Relaxed structures: F-43m VFeSb(110) on Fd-3m Ge(110)

1 cell of VFeSb(110) on 1 of Ge(110), with [1-10] along [1-10]; the film is strained by −1.4% and −1.4% in the plane and +1.8% along its normal. The learned potential PET-MAD placed the film on the substrate, for up to three pairs of terminations. DFT then relaxed up to 6 Å on each side of the interface, with the rest of the substrate held and the rest of the film rigid, and the same atoms of each slab alone.

The interface (11 Fe, 22 Ge, 2 H, 11 Sb and 11 V atoms), relaxed in r2SCAN+rVV10:
57
Lattice="4.0008 0 0 0 5.658 0 0 0 57.6" pbc="T T F"
H 0.011 1.942 6.734
H 2.002 5.136 6.73
Ge 0.004 2.852 7.976
Ge 2.004 4.229 7.976
Ge 2.004 0.001 9.948
Ge 0.004 1.418 9.947
Ge 0.002 2.829 11.95
Ge 2.003 4.246 11.949
Ge 2 0 13.95
Ge 0 1.415 13.95
Ge 0 2.829 15.951
Ge 2 4.244 15.951
Ge 2 0 17.951
Ge 0 1.415 17.951
Ge 0 2.829 19.952
Ge 2 4.244 19.952
Ge 2 0 21.952
Ge 0 1.415 21.952
Ge 4 2.831 23.943
Ge 1.999 4.247 23.966
Ge 3.999 1.355 25.897
Ge 1.998 5.606 26.014
Ge 3.997 2.832 27.822
Ge 1.997 4.329 28.11
Sb 3.996 1.217 29.988
V 3.997 4.093 30.053
Fe 1.996 5.39 30.153
V 1.996 1.205 32.056
Fe 3.997 2.596 32.056
Sb 1.996 4.016 32.148
Sb 3.996 1.219 34.133
V 3.997 4.038 34.173
Fe 1.996 5.424 34.174
V 1.996 1.204 36.21
Fe 3.997 2.586 36.211
Sb 1.996 4.04 36.21
Sb 3.996 1.21 38.275
V 3.996 4.033 38.275
Fe 1.997 5.415 38.276
V 1.996 1.204 40.34
Fe 3.997 2.586 40.341
Sb 1.996 4.04 40.34
Sb 3.996 1.21 42.405
V 3.996 4.033 42.405
Fe 1.997 5.415 42.406
V 1.996 1.204 44.47
Fe 3.997 2.586 44.471
Sb 1.996 4.04 44.47
V 3.997 4.074 46.483
Fe 1.995 5.454 46.466
Sb 3.995 1.253 46.579
Sb 1.995 4.065 48.494
Fe 3.995 2.664 48.627
V 1.997 1.228 48.715
V 3.995 4.184 50.444
Fe 1.998 5.519 50.445
Sb 3.997 1.402 50.87

The strained slab of F-43m VFeSb(110) alone (11 Fe, 11 Sb and 11 V atoms), relaxed in r2SCAN+rVV10:
33
Lattice="4.0008 0 0 0 5.658 0 0 0 34.56" pbc="T T F"
Sb 3.995 1.33 6.715
V 3.994 4.051 7.199
Fe 1.995 5.43 7.168
V 1.994 1.08 8.928
Fe 3.994 2.561 8.966
Sb 1.994 3.94 9.127
Sb 3.994 1.163 11.053
V 3.994 3.981 11.131
Fe 1.994 5.358 11.127
V 1.994 1.136 13.151
Fe 3.995 2.517 13.151
Sb 1.994 3.971 13.151
Sb 3.994 1.142 15.216
V 3.994 3.965 15.216
Fe 1.995 5.346 15.216
V 1.994 1.136 17.281
Fe 3.995 2.517 17.281
Sb 1.994 3.971 17.281
Sb 3.994 1.142 19.346
V 3.994 3.965 19.346
Fe 1.995 5.346 19.346
V 1.994 1.136 21.411
Fe 3.995 2.517 21.411
Sb 1.994 3.971 21.411
V 3.995 4.006 23.424
Fe 1.993 5.386 23.406
Sb 3.993 1.184 23.52
Sb 1.993 3.997 25.434
Fe 3.994 2.595 25.568
V 1.995 1.159 25.656
V 3.993 4.116 27.385
Fe 1.996 5.451 27.386
Sb 3.994 1.334 27.811
